Relaxed surfaces of CaAl2O4 (Pnma)

Miller indices refer to the conventional cell with roughly a = 8.9 Å, b = 2.9 Å, c = 10.3 Å. A slab's termination, or an adsorbate's site, needn't be the most stable one. Unless it was free, the lattice is the bulk crystal's, which may come from another functional.

A (001) slab (16 Al, 8 Ca and 32 O atoms), relaxed in r2SCAN with the first 34 atoms held:
56
Lattice="2.865 0 0 0 8.8985 0 0 0 34.9106" pbc="T T F"
O 2.149 2.641 11.31
Ca 0.716 6.743 11.335
O 0.716 0.233 11.949
O 0.716 4.682 12.661
Ca 0.716 2.294 13.274
O 2.149 7.09 13.3
Al 0.716 8.349 13.739
Al 2.149 5.172 13.822
O 2.149 0.687 14.139
O 2.149 3.433 14.678
O 0.716 5.466 15.082
O 0.716 8.211 15.621
Al 0.716 3.726 15.937
Al 2.149 0.55 16.021
O 0.716 1.808 16.46
Ca 2.149 6.605 16.486
O 2.149 4.217 17.099
O 2.149 8.666 17.811
Ca 2.149 2.155 18.425
O 0.716 6.258 18.45
Al 2.149 4.999 18.889
Al 0.716 8.175 18.973
O 0.716 3.762 19.29
O 0.716 1.016 19.829
O 2.149 7.882 20.233
O 2.149 5.137 20.771
Al 2.149 0.723 21.088
Al 0.716 3.9 21.172
O 2.149 2.641 21.611
Ca 0.716 6.743 21.636
O 0.716 0.233 22.25
O 0.716 4.682 22.962
Ca 0.716 2.294 23.576
O 2.149 7.09 23.601
O 2.149 8.743 7.6
Ca 2.149 2.002 8.083
O 0.716 3.825 8.333
O 0.716 6.27 8.273
Al 2.149 5.154 8.527
Al 0.716 8.113 8.515
O 0.716 1.121 9.581
O 2.149 7.866 9.995
O 2.149 4.953 10.372
Al 2.149 0.671 10.759
Al 0.716 3.848 10.928
Al 0.716 8.297 23.983
Al 2.149 5.121 24.151
O 2.149 0.503 24.538
O 2.149 3.417 24.915
O 0.716 5.57 25.329
Al 2.149 0.705 26.384
Al 0.716 3.663 26.396
O 0.716 1.821 26.637
O 0.716 8.274 26.577
Ca 2.149 6.452 26.828
O 2.149 4.294 27.31
